Relaxed structures from a DFT study of gaseous Ir(SiH3)(CO); name: carbonyl(silyl)iridium

They can include metastable forms and fragments. An ion may have rearranged or come apart. Learned potentials proposed many of the starting structures.

The neutral form of Ir(SiH3)(CO) (1 C, 3 H, 1 Ir, 1 O and 1 Si atoms, singlet), relaxed in ωB97X-D3(BJ):
7
pbc="F F F"
Ir -1.033 0.087 -1.308
Si -0.317 -0.488 0.76
H -0.077 0.652 1.682
H -1.477 -1.281 1.286
H 0.891 -1.354 0.79
C 0.503 0.923 -1.539
O 1.51 1.463 -1.671

The cation of Ir(SiH3)(CO) (1 C, 3 H, 1 Ir, 1 O and 1 Si atoms, charge +1, doublet), relaxed in ωB97X-D3(BJ):
7
pbc="F F F"
Ir -0.619 0.055 -0.901
Si -0.125 -0.545 1.138
H -0.471 0.272 2.316
H -1.638 -0.913 0.117
H 0.615 -1.783 1.447
C 0.712 1.146 -1.828
O 1.526 1.768 -2.289

The anion of Ir(SiH3)(CO) (1 C, 3 H, 1 Ir, 1 O and 1 Si atoms, charge -1, doublet), relaxed in ωB97X-D3(BJ):
7
pbc="F F F"
Ir -0.881 -0.224 0.455
Si 1.242 0.292 -0.688
H 2.091 1.399 -0.098
H 2.269 -0.816 -0.794
H 1.171 0.74 -2.134
C -2.452 -0.585 1.344
O -3.44 -0.807 1.916
